Relaxed structures: Pmmn Cu3Sn(021) on Fm-3m TiC(100)

2 cells of Cu3Sn(021) on 10 of TiC(100), with [100] along [001]; the film is strained by +1.0% and −1.4% in the plane and +0.4% along its normal. The learned potential PET-MAD placed the film on the substrate, for up to three pairs of terminations. DFT then relaxed up to 6 Å on each side of the interface, with the rest of the substrate held and the rest of the film rigid, and the same atoms of each slab alone.

The interface (60 C, 60 Cu, 20 Sn and 60 Ti atoms), relaxed in r2SCAN+rVV10:
200
Lattice="3.0589 3.0589 0 -15.2945 15.2945 0 0 0 38.4" pbc="T T F"
C -0.001 3.059 7.525
C 3.058 3.059 7.525
C -3.06 6.118 7.525
C -0.001 6.118 7.525
C -6.119 9.177 7.525
C -3.06 9.177 7.525
C -9.178 12.236 7.525
C -6.119 12.236 7.525
C -12.236 15.295 7.525
C -9.178 15.295 7.525
Ti 1.528 1.53 7.625
Ti -1.531 4.589 7.625
Ti 1.528 4.589 7.625
Ti -4.59 7.648 7.625
Ti -1.531 7.648 7.625
Ti -7.649 10.707 7.625
Ti -4.59 10.707 7.625
Ti -10.708 13.766 7.625
Ti -7.649 13.766 7.625
Ti -10.708 16.825 7.625
Ti -0.001 0.002 9.714
C 1.528 1.529 9.698
Ti -3.06 3.061 9.714
Ti -0.001 3.061 9.714
C -1.531 4.588 9.698
C 1.528 4.588 9.698
Ti -6.119 6.12 9.714
Ti -3.06 6.12 9.714
C -4.59 7.647 9.698
C -1.531 7.647 9.698
Ti -9.178 9.178 9.714
Ti -6.119 9.178 9.714
C -7.649 10.706 9.698
C -4.59 10.706 9.698
Ti -12.237 12.237 9.714
Ti -9.178 12.237 9.714
C -10.708 13.764 9.698
C -7.649 13.764 9.698
Ti -12.237 15.296 9.714
C -10.708 16.823 9.698
Ti -1.531 1.532 11.859
Ti 1.528 1.532 11.859
C 0 3.058 11.851
C 3.059 3.058 11.851
Ti -4.589 4.591 11.859
Ti -1.53 4.591 11.859
C -3.059 6.117 11.851
C 0 6.117 11.851
Ti -7.648 7.649 11.859
Ti -4.589 7.649 11.859
C -6.118 9.176 11.851
C -3.059 9.176 11.851
Ti -10.707 10.708 11.859
Ti -7.648 10.708 11.859
C -9.177 12.235 11.851
C -6.118 12.235 11.851
Ti -13.766 13.767 11.859
Ti -10.707 13.767 11.859
C -12.236 15.294 11.851
C -9.177 15.294 11.851
Ti -0.003 0.003 14.004
C -1.532 1.533 14.016
C 1.528 1.531 14.012
Ti -3.062 3.062 14.002
Ti -0.002 3.061 14.01
C -4.589 4.59 14.023
C -1.532 4.591 14.015
Ti -6.119 6.119 14.014
Ti -3.061 6.12 14.013
C -7.645 7.646 14.027
C -4.589 7.648 14.023
Ti -9.172 9.172 14.013
Ti -6.115 9.174 14.019
C -10.706 10.706 14.015
C -7.644 10.703 14.02
Ti -12.238 12.238 14.007
Ti -9.176 12.235 14.006
C -13.767 13.767 14.023
C -10.708 13.767 14.014
Ti -12.24 15.299 14.014
Ti -1.536 1.536 16.143
Ti 1.522 1.537 16.149
Ti -1.53 4.589 16.147
Ti -10.705 10.704 16.136
Ti -10.719 13.778 16.149
C -0.004 0.004 16.16
C -3.061 3.061 16.174
C -0.006 3.065 16.181
Ti -4.584 4.585 16.154
C -6.113 6.113 16.191
C -3.057 6.116 16.196
Ti -7.644 7.644 16.173
Ti -4.583 7.642 16.164
C -9.169 9.168 16.196
C -6.116 9.175 16.211
Ti -7.634 10.693 16.158
C -12.245 12.245 16.185
C -9.176 12.235 16.163
Ti -13.773 13.773 16.153
C -12.239 15.298 16.192
Ti -0.018 0.017 18.198
Ti -3.056 3.056 18.24
Ti -6.101 6.102 18.239
Ti -9.178 12.237 18.2
C -1.526 1.526 18.334
C 1.522 1.537 18.291
Ti -0.014 3.073 18.284
C -1.525 4.584 18.33
Ti -3.037 6.096 18.291
C -4.577 7.636 18.322
Ti -9.178 9.177 18.279
Ti -6.112 9.171 18.322
C -10.709 10.709 18.283
C -7.654 10.713 18.322
Ti -12.242 12.242 18.25
C -10.709 13.768 18.298
Ti -12.254 15.313 18.297
C -4.583 4.584 18.367
C -7.633 7.633 18.363
C -13.784 13.784 18.367
Cu -7.865 10.918 20.246
Cu -10.451 13.51 20.22
Cu -1.236 1.236 20.291
Cu 1.44 1.618 20.262
Cu -7.387 7.391 20.31
Cu -14.195 14.197 20.3
Cu -4.758 4.761 20.357
Sn -4.559 7.62 20.631
Sn -10.729 10.729 20.583
Sn 0.066 6.038 21.068
Cu -5.908 12.02 21.212
Cu -12.536 12.537 21.167
Cu -6.347 9.409 21.508
Sn -12.081 15.142 21.545
Cu -0.088 3.146 21.604
Cu -2.852 5.913 21.627
Sn -0.176 0.183 22.514
Cu -5.863 5.866 22.564
Cu -4.181 4.186 22.999
Sn -7.718 7.726 23.062
Cu -1.971 1.977 23.21
Cu -11.67 11.681 23.23
Cu -13.614 13.619 23.168
Cu -9.792 9.803 23.305
Sn -1.517 4.58 23.654
Cu -7.298 10.367 23.688
Sn -9.194 12.263 23.765
Cu 0.423 2.643 23.939
Cu -3.521 6.585 23.889
Cu -5.257 8.324 23.853
Cu -11.137 14.203 23.857
Cu -12.974 16.039 23.899
Cu -8.82 8.831 25.337
Cu -1.181 1.191 25.4
Cu -3.042 3.046 25.412
Sn -4.998 5.003 25.395
Cu -14.552 14.561 25.416
Cu -6.886 6.896 25.499
Cu -10.688 10.694 25.518
Sn -12.646 12.652 25.477
Sn 1.313 1.758 26.193
Cu -0.604 3.668 26.16
Cu -2.408 5.472 26.23
Cu -4.427 7.491 26.181
Sn -6.334 9.405 26.193
Cu -8.251 11.316 26.16
Cu -10.055 13.119 26.23
Cu -12.074 15.139 26.181
Sn -2.08 2.084 27.775
Cu -3.972 3.977 27.757
Cu -6.031 6.038 27.756
Sn -9.727 9.731 27.775
Cu -11.619 11.624 27.757
Cu -13.678 13.685 27.756
Cu -0.145 0.152 27.878
Cu -7.793 7.8 27.878
Cu -1.51 4.572 28.473
Sn -3.442 6.508 28.46
Cu -5.373 8.438 28.486
Cu -9.158 12.219 28.473
Sn -11.09 14.156 28.46
Cu -13.021 16.085 28.486
Cu 0.404 2.658 28.559
Cu -7.244 10.305 28.559
Cu -1.127 1.133 30.118
Cu -3.114 3.116 30.093
Cu -4.91 4.916 30.144
Cu -8.775 8.781 30.118
Cu -10.761 10.763 30.093
Cu -12.558 12.563 30.144
Sn -6.861 6.865 30.421
Sn -14.508 14.512 30.421
Cu 1.31 1.755 30.646
Cu -6.337 9.402 30.646
Cu -2.463 5.525 30.659
Cu -4.32 7.382 30.735
Cu -10.11 13.172 30.659
Cu -11.967 15.03 30.735
Sn -0.594 3.656 31.006
Sn -8.241 11.304 31.006

The strained slab of Pmmn Cu3Sn(021) alone (60 Cu and 20 Sn atoms), relaxed in r2SCAN+rVV10:
80
Lattice="3.0589 3.0589 0 -15.2945 15.2945 0 0 0 24" pbc="T T F"
Sn -3.052 3.062 6.828
Sn -10.7 10.711 6.828
Cu -14.639 14.649 7.05
Cu -1.179 1.189 7.15
Cu -6.989 6.999 7.059
Cu -12.622 12.632 7.15
Cu -4.973 4.984 7.15
Cu -8.826 8.837 7.15
Sn -4.447 7.516 7.378
Sn -12.095 15.165 7.379
Cu 1.27 1.799 7.67
Cu -0.523 3.592 7.728
Cu -2.541 5.61 7.652
Cu -6.377 9.447 7.67
Cu -8.17 11.239 7.727
Cu -10.188 13.258 7.652
Cu -4.074 4.085 9.229
Cu -11.721 11.732 9.227
Sn -0.198 0.21 9.343
Cu -2.138 2.149 9.347
Cu -5.937 5.948 9.313
Sn -7.846 7.858 9.342
Cu -9.786 9.797 9.347
Cu -13.585 13.596 9.314
Cu -3.514 6.585 9.918
Cu -11.162 14.232 9.917
Cu 0.328 2.743 10.024
Sn -1.577 4.647 9.988
Cu -5.272 8.343 10.041
Cu -7.32 10.391 10.025
Sn -9.225 12.295 9.988
Cu -12.92 15.991 10.042
Cu -1.249 1.264 11.556
Sn -4.982 4.993 11.615
Cu -8.896 8.911 11.556
Sn -12.629 12.64 11.615
Cu -3.062 3.074 11.688
Cu -6.874 6.889 11.686
Cu -10.709 10.72 11.688
Cu -14.521 14.536 11.689
Sn 1.307 1.77 12.387
Cu -0.611 3.681 12.355
Cu -2.415 5.484 12.424
Cu -4.434 7.504 12.375
Sn -6.341 9.418 12.387
Cu -8.258 11.328 12.355
Cu -10.062 13.132 12.424
Cu -12.081 15.151 12.375
Sn -2.087 2.097 13.969
Cu -3.978 3.99 13.951
Cu -6.038 6.051 13.95
Sn -9.734 9.744 13.969
Cu -11.626 11.637 13.951
Cu -13.685 13.698 13.95
Cu -0.152 0.165 14.072
Cu -7.799 7.812 14.072
Cu -1.517 4.584 14.667
Sn -3.449 6.521 14.655
Cu -5.38 8.451 14.68
Cu -9.165 12.232 14.667
Sn -11.097 14.168 14.655
Cu -13.027 16.098 14.68
Cu 0.397 2.671 14.753
Cu -7.25 10.318 14.753
Cu -1.134 1.146 16.312
Cu -3.121 3.129 16.288
Cu -4.917 4.928 16.338
Cu -8.781 8.793 16.312
Cu -10.768 10.776 16.288
Cu -12.564 12.575 16.338
Sn -6.868 6.878 16.615
Sn -14.515 14.525 16.615
Cu 1.303 1.768 16.84
Cu -6.344 9.415 16.84
Cu -2.47 5.538 16.853
Cu -4.327 7.395 16.93
Cu -10.117 13.185 16.853
Cu -11.974 15.042 16.93
Sn -0.601 3.669 17.201
Sn -8.248 11.316 17.201
